Relaxed surfaces of Ca9Sn3O2 (P4/mmm)

Miller indices refer to the conventional cell with roughly a = 4.9 Å, c = 14.6 Å. A slab's termination, or an adsorbate's site, needn't be the most stable one. Unless it was free, the lattice is the bulk crystal's, which may come from another functional.

A (103) slab (27 Ca, 6 O and 9 Sn atoms), relaxed in r2SCAN+rVV10 with the first 20 atoms held:
42
Lattice="4.8454 0 0 0 20.6284 0 0 0 25.4716" pbc="T T F"
Ca 0 1.767 10.948
Ca 0 5.136 10.88
Ca 0 8.678 10.983
Ca 0 15.589 11.017
Ca 0 18.992 10.983
Ca 0 12.22 11.086
O 0 0.053 12.661
Ca 2.423 0.06 12.667
Sn 2.423 3.504 12.674
Ca 2.423 6.971 12.702
Sn 2.423 10.437 12.73
O 0 13.888 12.743
Ca 2.423 13.882 12.736
Sn 2.423 17.285 12.702
Ca 0 1.722 14.318
Ca 0 5.264 14.421
Ca 0 15.578 14.421
Ca 0 18.981 14.386
Ca 0 8.805 14.524
Ca 0 12.175 14.455
Ca 0 13.272 7.735
Ca 0 5.72 7.847
Ca 0 19.371 7.895
Ca 2.423 10.341 8.874
Ca 2.423 3.399 9.096
O 0 3.802 9.12
Sn 2.423 0.061 9.334
Ca 2.423 17.2 9.267
O 0 17.548 9.263
Sn 2.423 6.95 9.378
Sn 2.423 13.892 9.458
Sn 2.423 0.085 15.998
Sn 2.423 7.042 15.984
Sn 2.423 13.874 16.072
O 0 17.586 16.139
Ca 2.423 10.41 16.206
O 0 10.742 16.191
Ca 2.423 17.226 16.156
Ca 2.423 3.36 16.566
Ca 0 12.607 17.533
Ca 0 19.449 17.462
Ca 0 6.357 17.724

A (110) slab (27 Ca, 6 O and 9 Sn atoms), relaxed in r2SCAN+rVV10:
42
Lattice="6.8524 0 0 0 14.6367 0 0 0 25.2986" pbc="T T F"
Ca 0.614 0 7.628
Ca 1.34 4.939 7.885
Ca 1.34 9.698 7.885
Ca 3.626 2.661 9.056
Ca 3.626 11.976 9.056
O 3.24 4.933 9.219
Ca 3.586 7.318 9.17
O 3.24 9.704 9.219
Sn 0.144 2.481 9.355
Sn 0.103 7.318 9.354
Sn 0.144 12.156 9.355
Ca 5.315 0 10.808
Ca 5.262 4.93 10.849
Ca 5.262 9.707 10.849
Ca 1.894 0 10.928
Ca 1.853 4.915 11.039
Ca 1.853 9.721 11.039
Sn 3.567 2.44 12.649
Ca 0.063 2.572 12.649
O 0.067 4.924 12.649
Ca 0.061 7.318 12.649
Sn 3.569 7.318 12.649
O 0.067 9.713 12.649
Ca 0.063 12.065 12.649
Sn 3.567 12.197 12.649
Ca 1.853 4.915 14.26
Ca 1.853 9.721 14.26
Ca 1.894 0 14.37
Ca 5.262 4.93 14.449
Ca 5.262 9.707 14.449
Ca 5.315 0 14.491
Sn 0.144 2.481 15.944
Sn 0.103 7.318 15.945
Sn 0.144 12.156 15.944
O 3.24 4.933 16.08
Ca 3.586 7.318 16.129
O 3.24 9.704 16.08
Ca 3.626 2.661 16.243
Ca 3.626 11.976 16.243
Ca 1.34 4.939 17.413
Ca 1.34 9.698 17.413
Ca 0.614 0 17.671

A (213) slab (54 Ca, 12 O and 18 Sn atoms), relaxed in r2SCAN+rVV10 with the first 34 atoms held:
84
Lattice="10.8346 0 0 -2.1669 16.0154 0 0 0 26.9223" pbc="T T F"
Ca 4.334 5.881 11.411
Ca 8.668 0.276 11.53
Ca 6.501 3.079 11.471
Ca 2.167 8.462 11.451
Ca 0 11.086 11.471
Ca 8.668 13.71 11.491
Sn 7.584 6.224 12.445
O 0 8.91 12.437
Ca 5.417 8.902 12.441
Sn 1.083 0.813 12.477
Ca 9.751 3.518 12.461
Sn 3.25 11.526 12.461
O 6.501 14.142 12.485
Ca 1.083 14.15 12.481
Ca 0 6.761 13.392
Ca 8.668 9.341 13.431
Ca 4.334 1.155 13.51
Ca 2.167 3.958 13.451
Ca 6.501 11.966 13.451
Ca 4.334 14.59 13.471
Ca 5.417 4.398 14.441
Sn 3.25 7.104 14.425
Ca 1.083 9.781 14.421
O 6.501 9.789 14.418
Sn -1.083 12.406 14.441
Sn 7.584 1.692 14.458
O 2.167 15.022 14.465
Ca 7.584 15.03 14.461
Ca 8.668 4.838 15.432
Ca 6.501 7.641 15.372
Ca 4.334 10.221 15.412
Ca 2.167 12.845 15.432
Ca 0 2.035 15.491
Ca 0 15.47 15.451
Ca 4.018 1.895 7.355
Ca 9.183 8.782 7.463
Ca 4.852 14.032 7.502
Ca 7.423 1.561 8.46
Sn 1.087 9.828 8.536
Sn 5.483 4.446 8.602
Ca 2.907 6.872 8.567
Ca -1.356 12.345 8.62
Sn 7.616 15.149 8.616
O 8.578 7.231 8.745
O 4.256 12.455 8.79
Ca 0.121 2.155 9.318
Ca 8.707 5.105 9.257
Ca 4.297 10.281 9.329
Ca 6.497 7.504 9.506
Ca 2.189 12.777 9.525
Ca -0.044 15.473 9.6
Sn 3.196 15.935 10.337
Ca 3.247 2.781 10.437
O 4.261 7.981 10.371
O -0.061 13.281 10.432
Ca -1.028 7.973 10.494
Sn 7.569 10.565 10.479
Ca 5.479 13.193 10.524
Sn 1.042 5.275 10.608
Ca 7.516 10.769 16.297
Sn 5.418 13.271 16.349
Sn 3.304 2.693 16.365
Sn -1.023 8.043 16.546
O 2.146 10.657 16.482
O -2.089 15.894 16.491
Ca 3.204 15.899 16.461
Ca 1.009 5.095 16.725
Ca 2.195 8.53 17.303
Ca -0.099 11.212 17.329
Ca 8.678 0.264 17.528
Ca 4.473 5.814 17.49
Ca 8.823 13.762 17.46
Ca 6.505 2.729 17.61
O 6.579 0.619 18.191
Sn 9.703 3.283 18.243
O 8.503 11.497 18.245
Ca 3.255 11.715 18.318
Sn 1.059 14.108 18.341
Ca 1.388 1.044 18.378
Sn 5.356 8.966 18.387
Ca 8.235 5.964 18.564
Ca 8.417 9.464 19.102
Ca 6.538 12.207 19.24
Ca 3.823 15.202 19.643

A (001) slab (18 Ca, 4 O and 6 Sn atoms), relaxed in r2SCAN+rVV10:
28
Lattice="4.8454 0 0 0 9.6908 0 0 0 29.6567" pbc="T T F"
Ca 2.423 0.734 7.589
Ca 0 7.403 7.765
Sn 2.423 7.226 9.871
Ca 0 4.504 10.001
Ca 0 0.178 10.117
Sn 2.423 2.357 10.262
Ca 0 7.185 12.32
O 0 4.773 12.399
Ca 2.423 4.786 12.421
O 0 9.609 12.458
Ca 2.423 9.599 12.466
Ca 0 2.359 12.559
Ca 0 4.774 14.819
Sn 2.423 7.191 14.765
Ca 0 9.619 14.838
Sn 2.423 2.346 14.892
Ca 0 7.205 17.098
O 0 4.764 17.198
Ca 2.423 4.753 17.191
Ca 2.423 9.632 17.236
Ca 0 2.339 17.336
O 0 9.619 17.258
Sn 2.423 7.203 19.395
Ca 0 5.023 19.539
Ca 0 9.349 19.655
Sn 2.423 2.381 19.786
Ca 0 2.558 21.892
Ca 2.423 5.58 22.068

A (101) slab (54 Ca, 12 O and 18 Sn atoms), relaxed in r2SCAN+rVV10:
84
Lattice="9.6908 0 0 0 15.4178 0 0 0 28.8197" pbc="T T F"
Ca 2.423 13.667 7.546
Sn 2.423 6.353 7.771
Ca 0.274 8.775 8.145
Ca 4.571 8.775 8.145
Ca 4.875 0.982 8.498
Ca 9.661 0.982 8.498
Ca 2.423 3.368 8.875
O 4.884 3.116 9.215
O 9.652 3.116 9.215
Sn 7.268 10.458 9.177
Sn 2.423 10.914 9.185
Ca 7.268 3.255 9.284
Ca 5.21 12.811 9.369
Ca 9.326 12.811 9.369
Ca 0.113 5.495 9.768
Ca 4.732 5.495 9.768
Sn 2.423 0.124 10.392
Sn 7.268 0.097 10.457
O 0.011 7.686 10.69
Ca 2.423 7.723 10.672
O 4.835 7.686 10.69
Ca 7.268 7.724 10.7
Ca 0.118 2.499 11.404
Ca 4.728 2.499 11.404
Ca 0.022 9.897 11.373
Ca 4.823 9.897 11.373
Ca 2.423 12.515 11.883
Sn 7.268 4.702 12.119
Ca 7.268 12.293 12.119
Sn 2.423 4.675 12.21
Ca 4.862 14.823 12.751
Ca 9.674 14.823 12.751
Ca 0.031 6.955 12.934
Ca 4.814 6.955 12.934
O 0.006 1.63 13.613
O 4.84 1.63 13.613
Ca 7.268 1.642 13.581
Ca 2.423 1.584 13.687
Sn 2.423 9.258 13.77
Sn 7.268 9.259 13.775
Ca 0 3.902 14.41
Ca 4.845 3.902 14.41
Ca 0 11.611 14.41
Ca 4.845 11.611 14.41
Sn 2.423 13.962 15.045
Ca 7.268 6.22 15.132
Sn 7.268 13.964 15.05
Ca 2.423 6.162 15.238
O 4.851 6.174 15.207
O 9.685 6.174 15.207
Ca 4.877 0.848 15.886
Ca 9.66 0.848 15.886
Ca 0.017 8.399 16.068
Ca 4.828 8.399 16.068
Sn 7.268 3.129 16.609
Sn 2.423 3.102 16.701
Ca 2.423 10.929 16.701
Ca 7.268 10.706 16.936
Ca 4.963 5.305 17.416
Ca 9.573 5.305 17.416
Ca 4.868 13.325 17.447
Ca 9.669 13.325 17.447
Ca 2.423 0.08 18.12
O 4.856 0.118 18.129
Ca 7.268 0.081 18.148
O 9.68 0.118 18.129
Sn 2.423 7.707 18.362
Sn 7.268 7.68 18.428
Ca 4.958 2.309 19.052
Ca 9.578 2.309 19.052
Ca 2.423 4.549 19.536
Ca 0.365 10.411 19.451
Ca 4.481 10.411 19.451
O 0.039 4.688 19.605
O 4.807 4.688 19.605
Sn 7.268 12.308 19.634
Sn 2.423 12.764 19.643
Ca 7.268 4.436 19.945
Ca 0.029 6.822 20.321
Ca 4.816 6.822 20.321
Ca 5.12 14.447 20.674
Ca 9.416 14.447 20.674
Sn 7.268 1.451 21.048
Ca 7.268 9.554 21.274

A (313) slab (63 Ca, 14 O and 21 Sn atoms), relaxed in r2SCAN+rVV10 with the first 40 atoms held:
98
Lattice="15.3225 0 0 1.5323 15.3415 0 0 0 26.671" pbc="T T F"
Ca 6.895 1.607 11.896
Ca 14.556 1.607 11.896
Sn 4.597 4.202 11.884
Ca 12.258 4.303 11.852
Ca 2.298 6.768 11.881
Ca 9.96 6.768 11.881
Ca 7.661 9.278 11.896
Sn 15.323 9.278 11.896
Ca 5.363 11.788 11.91
Ca 13.024 11.788 11.91
Ca 3.065 14.252 11.939
Sn 10.726 14.353 11.908
O 7.661 7.006 12.609
O 3.064 12.009 12.644
Sn 15.323 4.661 13.345
Ca 7.661 4.762 13.314
Ca 5.363 7.227 13.343
Ca 13.024 7.227 13.343
Ca 2.298 2.066 13.357
Ca 9.96 2.066 13.357
Ca 3.065 9.737 13.357
Sn 10.726 9.737 13.357
Ca 8.427 12.247 13.372
Ca 16.089 12.247 13.372
Ca 13.79 14.711 13.401
Sn 6.129 14.813 13.369
O 3.065 7.465 14.071
O 13.79 12.468 14.106
Ca 5.363 2.525 14.819
Ca 13.024 2.525 14.819
Sn 10.726 5.12 14.807
Ca 3.065 5.221 14.775
Ca 0.766 7.686 14.805
Ca 8.427 7.686 14.805
Sn 6.129 10.196 14.819
Ca 13.79 10.196 14.819
Ca 3.831 12.706 14.834
Ca 11.492 12.706 14.834
Sn 1.532 15.272 14.831
Ca 9.194 15.17 14.863
Ca 12.662 0.869 7.197
Ca 1.512 12.868 7.687
Ca 3.663 10.341 7.766
O 1.517 10.672 8.399
Ca 8.325 1.31 8.746
Ca 0.557 0.692 8.813
Ca 11.166 5.623 8.928
Sn 4.542 13.273 8.945
Ca 1.337 8.334 8.968
Ca 6.957 10.579 9.032
Sn 13.781 3.242 9.075
Ca 3.698 5.962 9.069
Sn 9.266 8.371 9.136
Ca 14.515 10.848 9.074
Ca 12.24 13.404 9.127
O 1.589 6.154 9.809
O 12.359 11.213 9.833
Ca 3.966 1.14 10.175
Ca 14.499 6.235 10.336
Ca 7.089 6.268 10.343
Ca 12.2 8.805 10.34
Ca 11.427 1.279 10.361
Ca 1.404 3.912 10.399
Sn 4.569 8.78 10.434
Ca 7.645 13.785 10.442
Sn 15.298 13.903 10.363
Ca 10.059 11.192 10.506
Ca 2.248 11.303 10.543
Sn 9.228 3.726 10.66
O 12.271 6.52 11.096
O 7.674 11.54 11.081
O 13.762 7.911 15.588
O 9.206 12.907 15.563
Sn 10.707 0.377 15.984
Sn 6.238 5.6 16.203
Ca 3.829 8.138 16.202
Ca 11.428 8.308 16.221
Sn 1.525 10.582 16.208
Ca 13.78 5.754 16.258
Ca 9.261 10.641 16.343
Ca 6.946 13.21 16.306
Ca 0.863 3.035 16.372
Ca 14.559 13.212 16.418
Ca 3.043 0.06 16.586
Ca 8.56 2.701 16.616
O 4.786 13.227 16.774
O 9.076 8.274 16.882
Ca 9.166 6.161 17.465
Sn 6.095 0.869 17.553
Ca 6.706 8.557 17.627
Sn 12.198 11.091 17.594
Ca 4.315 11.243 17.649
Sn 1.43 5.958 17.656
Ca 14.631 8.934 17.713
Ca 10.339 13.9 17.763
Ca 4.408 3.751 17.973
O 4.592 9.031 18.201
Ca 2.826 8.333 19.177

A (116) slab (54 Ca, 12 O and 18 Sn atoms), relaxed in r2SCAN+rVV10 with the first 34 atoms held:
84
Lattice="6.8524 0 0 0 25.2356 0 0 0 27.0234" pbc="T T F"
Ca 1.713 7.094 11.524
Ca 5.139 7.094 11.524
Ca 1.713 23.889 11.484
Ca 5.139 23.889 11.484
Ca 1.713 15.534 11.565
Ca 5.139 15.534 11.565
Ca 0 1.408 12.399
Sn 3.426 1.469 12.486
Ca 0 18.316 12.518
Sn 3.426 18.316 12.518
O 3.426 22.488 12.471
Sn 3.426 9.927 12.551
Ca 0 9.989 12.637
O 3.426 14.144 12.565
Ca 1.713 4.303 13.512
Ca 5.139 4.303 13.512
Ca 1.713 21.098 13.472
Ca 5.139 21.098 13.472
Ca 1.713 12.743 13.552
Ca 5.139 12.743 13.552
Ca 3.426 23.852 14.386
Sn 0 7.136 14.538
Sn 0 15.525 14.505
Ca 3.426 15.525 14.505
O 0 19.697 14.458
Sn 0 23.914 14.473
Ca 3.426 7.198 14.624
O 0 11.353 14.553
Ca 1.713 1.512 15.499
Ca 5.139 1.512 15.499
Ca 1.713 9.952 15.539
Ca 5.139 9.952 15.539
Ca 1.713 18.307 15.459
Ca 5.139 18.307 15.459
Ca 3.424 12.918 7.211
Ca 2.927 4.295 7.353
Ca 4.352 21.115 7.588
Ca 6.721 6.542 8.442
Sn 3.386 7.123 8.634
Ca 0.135 23.656 8.634
Sn 3.49 23.961 8.563
Ca 6.85 15.188 8.725
Sn 3.418 15.607 8.665
O 3.435 2.82 8.764
O 3.5 19.663 8.85
Ca 5.126 1.491 9.38
Ca 1.735 9.951 9.422
Ca 1.781 18.357 9.443
Ca 1.84 1.449 9.525
Ca 5.066 9.961 9.456
Ca 5.062 18.272 9.631
O 0.048 0 10.405
Ca 3.515 4.213 10.497
O 6.849 16.841 10.47
Sn 6.781 21.041 10.487
Sn 0.071 4.187 10.564
Sn 6.845 12.636 10.637
Ca 3.416 12.832 10.625
Ca 3.322 21.099 10.572
Ca 6.843 21.01 16.398
Sn 3.419 21.206 16.386
Ca 0.086 4.392 16.527
Sn 3.495 4.418 16.456
Ca 6.748 12.742 16.452
Sn 3.355 12.8 16.537
O 3.474 8.605 16.618
O 3.423 17 16.554
Ca 1.635 15.569 17.392
Ca 5.266 7.155 17.5
Ca 1.699 7.115 17.641
Ca 5.208 15.484 17.58
Ca 1.64 23.881 17.568
Ca 5.162 23.891 17.602
O 0.074 14.178 18.173
O 0.009 5.785 18.26
Ca 3.424 18.653 18.298
Sn 6.814 1.482 18.389
Ca 3.561 10.184 18.389
Sn 6.845 18.234 18.358
Sn 0.064 9.879 18.46
Ca 3.298 2.068 18.581
Ca 0.927 12.726 19.435
Ca 6.37 4.311 19.676
Ca 6.85 20.924 19.813

A (311) slab (63 Ca, 14 O and 21 Sn atoms), relaxed in r2SCAN+rVV10:
98
Lattice="15.3225 0 0 -4.5968 14.7166 0 0 0 25.1897" pbc="T T F"
Ca 2.041 12.078 7.397
Ca 11.014 5.325 7.503
Ca 6.339 14.705 7.642
Sn 8.888 12.716 7.729
Ca 3.801 5.362 7.856
Ca 3.886 0.325 8.029
Ca 1.639 7.937 8.094
O 1.356 10.133 8.055
Sn 9.215 7.741 8.224
O 1.632 5.46 8.438
Ca 6.803 10.152 8.355
Ca 1.488 3.168 8.639
Sn 9.461 2.829 8.682
Ca -0.763 10.321 8.71
Ca 7.218 5.355 8.918
Ca -3.352 12.526 8.864
Ca -0.756 5.625 9.037
Ca 7.145 0.625 9.209
Ca 14.455 0.477 9.286
Sn 4.543 12.696 9.265
O -3.003 10.369 9.448
Ca 12.147 8.036 9.502
Sn 4.598 7.851 9.573
O 12.299 5.592 9.78
Sn 4.598 3.04 9.915
Ca 9.888 10.348 9.92
Ca 12.263 3.291 10.122
Ca 2.347 10.38 10.114
Sn -0.01 12.985 10.511
Ca 7.624 12.711 10.606
Ca 2.228 5.704 10.669
Ca 10.029 5.653 10.66
O 7.618 10.396 10.849
Ca 2.213 0.633 11.025
Ca 7.656 8.029 11.006
Ca 10.013 0.687 11.059
Sn -0.021 8.13 11.099
O 7.684 5.608 11.286
Sn -0.036 3.26 11.492
Ca 7.731 3.304 11.525
Ca 5.381 10.471 11.532
Ca -2.352 10.617 11.608
Ca 5.392 5.721 11.998
Ca 13.033 5.896 12.105
Ca 3.057 12.979 12.107
Sn 10.685 13.089 12.052
O 3.059 10.62 12.364
Ca 5.363 0.877 12.595
Ca 13.024 0.877 12.595
Ca 3.065 8.236 12.595
Sn 10.726 8.236 12.595
O 3.07 5.851 12.826
Sn 10.766 3.383 13.138
Ca 3.072 3.493 13.083
Ca 8.418 10.576 13.085
Ca 0.737 10.751 13.192
Ca 8.481 5.855 13.582
Ca 0.748 6 13.658
Ca -1.602 13.168 13.665
Sn 6.165 13.212 13.697
O -1.555 10.863 13.904
Ca 0.713 1.067 14.131
Sn 6.15 8.341 14.091
Ca 8.513 1.122 14.164
Ca -1.527 8.443 14.183
O -1.489 6.076 14.341
Ca 3.901 10.768 14.521
Ca 11.422 10.819 14.53
Ca 13.828 3.76 14.584
Sn 6.139 3.486 14.679
Ca 3.782 6.091 15.076
Ca 9.188 13.181 15.068
Ca 11.563 6.124 15.27
Sn 1.531 13.431 15.275
O 9.152 10.879 15.41
Sn 1.531 8.62 15.617
O 9.132 6.103 15.742
Ca 9.304 8.436 15.688
Ca 11.594 1.278 15.903
Sn 1.586 3.775 15.925
Ca 3.581 1.13 15.98
Ca 6.885 10.846 16.152
Ca 9.481 3.946 16.325
Ca -1.089 11.116 16.271
Ca 6.892 6.151 16.48
Sn -3.332 13.643 16.508
Ca 4.641 13.303 16.551
Ca -0.674 6.32 16.835
O 4.497 11.011 16.752
Sn 12.236 8.73 16.966
O 4.773 6.338 17.135
Ca 4.49 8.534 17.095
Ca 6.839 1.43 17.161
Ca 2.328 11.11 17.334
Ca -0.21 1.767 17.548
Sn 12.563 3.755 17.46
Ca 10.438 11.147 17.687
Ca 4.088 4.394 17.792

A (201) slab (90 Ca, 20 O and 30 Sn atoms), relaxed in r2SCAN+rVV10:
140
Lattice="9.6908 0 0 0 29.6716 0 0 0 26.9709" pbc="T T F"
Ca 0.304 9.673 7.5
Ca 4.61 9.673 7.5
Ca 0.28 21.967 7.63
Ca 4.634 21.967 7.63
Sn 2.457 7.215 7.749
Ca 2.457 29.347 7.944
O 5.066 24.015 8.088
O 9.54 24.015 8.088
Ca 0.539 26.074 8.08
Ca 4.377 26.075 8.082
Ca 0.028 14.022 8.184
Ca 4.886 14.022 8.185
Ca 7.303 24.103 8.271
Sn 7.302 11.406 8.382
Sn 2.457 11.709 8.518
Ca 7.303 28.76 8.701
Sn 2.457 16.227 9.139
Sn 7.302 16.188 9.133
Ca 0.032 18.465 9.2
Ca 4.882 18.466 9.2
Ca 0.078 2.028 9.395
Ca 4.836 2.028 9.395
Ca 2.457 4.408 9.365
Sn 7.303 21.131 9.561
O 0.014 4.227 9.833
O 4.9 4.227 9.833
Sn 2.457 21.127 9.789
Ca 7.303 4.289 9.926
Ca 0.135 6.625 9.921
Ca 4.78 6.625 9.92
Ca 0.28 23.696 10.317
Ca 4.634 23.696 10.317
Ca 2.457 8.907 10.495
Ca 7.302 8.916 10.485
O 0.018 8.813 10.605
O 4.896 8.813 10.605
Ca 0.029 11.085 10.699
Ca 4.885 11.085 10.699
Sn 7.302 26.152 10.668
Ca 7.303 13.532 10.926
Sn 2.457 26.023 10.899
Ca 2.457 13.616 11.005
Ca 0.313 28.421 10.964
Ca 4.601 28.421 10.964
Sn 7.303 1.296 11.367
Ca 0.013 16.042 11.402
Ca 4.902 16.042 11.402
Sn 2.457 1.347 11.519
O 0.03 18.383 11.648
O 4.884 18.384 11.648
Ca 2.457 18.328 11.681
Ca 7.302 18.349 11.667
Ca 0.025 20.715 11.959
Ca 4.889 20.715 11.959
Ca 0.222 3.967 12.098
Ca 4.692 3.967 12.098
Ca 7.303 23.129 12.399
Sn 7.302 6.153 12.483
Sn 2.457 6.168 12.59
O 0.027 23.169 12.585
O 4.887 23.169 12.585
Ca 2.457 23.117 12.779
Ca 0.036 8.465 12.874
Ca 4.878 8.465 12.874
Ca 4.934 25.491 13.148
Ca 9.671 25.491 13.148
Sn 2.457 10.909 13.202
Sn 7.302 10.888 13.191
Ca 7.303 28.195 13.24
Ca 0.034 13.253 13.485
Ca 4.88 13.253 13.485
Ca 2.457 27.983 13.731
Ca 0.089 1.015 13.823
Ca 4.825 1.015 13.823
Sn 2.457 15.619 13.78
Sn 7.302 15.598 13.769
Ca 0.032 18.041 14.097
Ca 4.882 18.041 14.097
Ca 7.303 3.39 14.192
O 0.042 3.338 14.385
O 4.872 3.338 14.386
Sn 7.302 20.338 14.381
Sn 2.457 20.353 14.488
Ca 2.457 3.378 14.572
Ca 5.067 22.54 14.873
Ca 9.538 22.539 14.872
Ca 0.044 5.792 15.012
Ca 4.87 5.792 15.012
O 0.039 8.123 15.323
O 4.875 8.123 15.323
Ca 2.457 8.158 15.304
Ca 7.303 8.179 15.29
Sn 7.303 25.16 15.452
Ca 0.056 10.465 15.569
Ca 4.858 10.464 15.569
Sn 2.457 25.21 15.604
Ca 7.302 12.89 15.966
Ca 2.457 12.975 16.045
Ca 5.159 27.758 16.007
Ca 9.446 27.757 16.007
Sn 7.303 0.484 16.072
Sn 2.457 0.354 16.303
Ca 0.04 15.421 16.272
Ca 4.875 15.421 16.272
O 0.05 17.694 16.365
O 4.864 17.694 16.366
Ca 2.457 17.591 16.486
Ca 7.302 17.6 16.476
Ca 5.126 2.811 16.654
Ca 9.48 2.811 16.654
Ca 2.457 22.217 17.045
Ca 4.98 19.882 17.05
Ca 9.625 19.882 17.051
O 0.055 22.28 17.138
O 4.859 22.28 17.138
Sn 7.303 5.379 17.182
Sn 2.457 5.375 17.41
Ca 7.302 22.099 17.606
Ca 4.923 24.479 17.576
Ca 9.682 24.479 17.576
Ca 0.037 8.041 17.771
Ca 4.878 8.041 17.771
Sn 2.457 10.319 17.838
Sn 7.302 10.279 17.831
Ca 2.457 27.418 18.269
Sn 7.302 14.797 18.453
Sn 2.457 15.1 18.589
Ca 2.457 2.404 18.7
Ca 0.041 12.485 18.786
Ca 4.873 12.485 18.786
Ca 5.384 0.432 18.891
Ca 9.222 0.431 18.889
O 0.221 2.491 18.883
O 4.694 2.492 18.883
Ca 7.303 26.832 19.027
Sn 7.302 19.291 19.221
Ca 5.126 4.54 19.341
Ca 9.479 4.539 19.341
Ca 5.149 16.833 19.471
Ca 9.456 16.833 19.471

A (312) slab (63 Ca, 14 O and 21 Sn atoms), relaxed in r2SCAN+rVV10 with the first 42 atoms held:
98
Lattice="15.3225 0 0 6.129 14.954 0 0 0 26.748" pbc="T T F"
Ca 6.895 5.922 11.219
Ca 14.556 5.922 11.219
Sn 4.597 8.419 11.479
Ca 12.258 8.419 11.479
Ca 9.96 10.916 11.739
Ca 17.621 10.916 11.739
O 12.258 6.088 11.967
Ca 7.661 13.365 12.009
Sn 15.323 13.469 11.987
Ca 6.895 1.099 12.229
Ca 14.556 1.099 12.229
Ca 12.258 3.787 12.449
Sn 4.597 3.683 12.471
O 7.661 11.064 12.491
Ca 9.96 6.236 12.719
Ca 17.621 6.236 12.719
Ca 7.661 8.733 12.979
Sn 15.323 8.733 12.979
Ca 5.363 11.23 13.239
Ca 13.024 11.23 13.239
O 7.661 6.402 13.467
Ca 18.387 13.679 13.509
Sn 10.726 13.783 13.487
Ca 2.298 1.413 13.729
Ca 9.96 1.413 13.729
Ca 7.661 4.101 13.949
Sn 15.323 3.997 13.971
O 18.387 11.378 13.991
Ca 5.363 6.55 14.219
Ca 13.024 6.55 14.219
Sn 10.726 9.047 14.479
Ca 18.387 9.047 14.479
Ca 8.427 11.544 14.739
Ca 16.089 11.544 14.739
O 3.065 6.716 14.967
Ca 13.79 13.993 15.009
Sn 6.129 14.097 14.987
Ca 5.363 1.727 15.229
Ca 13.024 1.727 15.229
Ca 3.065 4.415 15.449
Sn 10.726 4.311 15.47
O 13.79 11.692 15.491
Ca 11.76 1.936 7.535
Ca 8.477 10.289 7.715
O 6.358 9.814 8.243
Ca 6.461 7.584 8.53
Ca 4.227 10.216 8.705
Ca 6.443 14.941 8.948
Ca 17.034 12.669 9.081
Sn 9.04 12.969 9.139
O 5.913 5.507 9.227
Ca 8.498 0.475 9.279
Ca 6.375 3.403 9.378
Sn 13.764 3.061 9.579
O 16.832 10.495 9.634
Ca 11.187 5.43 9.702
Ca 3.801 5.719 9.805
Sn 9.267 8.071 10.046
Ca 16.868 8.173 9.966
Ca 6.889 10.654 10.314
Ca 14.584 10.624 10.36
Ca 12.059 12.894 10.362
Ca 3.821 0.687 10.502
O 16.882 5.86 10.614
Sn 19.843 13.069 10.591
Ca 11.605 0.771 10.688
Ca 16.703 3.558 10.859
Sn 9.204 3.251 11.038
O 12.388 10.782 11.13
Ca 16.055 6.858 15.649
Ca 8.473 6.989 15.588
Sn 6.115 9.417 16.006
Ca 13.82 9.382 15.965
Sn 16.774 14.396 16.177
Ca 11.558 11.834 16.259
Ca 18.945 11.887 16.304
O 13.76 6.995 16.438
Ca 9.39 14.246 16.497
Ca 0.885 2.04 16.87
Ca 13.828 4.798 16.946
O 9.134 11.972 16.862
Ca 8.568 1.725 17.016
Sn 6.227 4.785 16.963
Ca 11.52 7.344 17.18
Sn 16.814 9.655 17.204
Ca 3.566 7.205 17.299
Ca 9.421 9.738 17.572
Ca 7.045 12.118 17.625
O 9.125 7.311 17.788
Ca 14.729 12.171 17.81
Sn 12.198 14.825 17.893
Ca 9.168 5.109 18.119
Sn 16.738 4.83 18.288
Ca 6.988 7.601 18.433
Ca 4.276 2.814 18.501
Ca 14.953 7.779 18.799
Sn 12.397 9.903 18.855
Ca 11.264 12.578 19.771
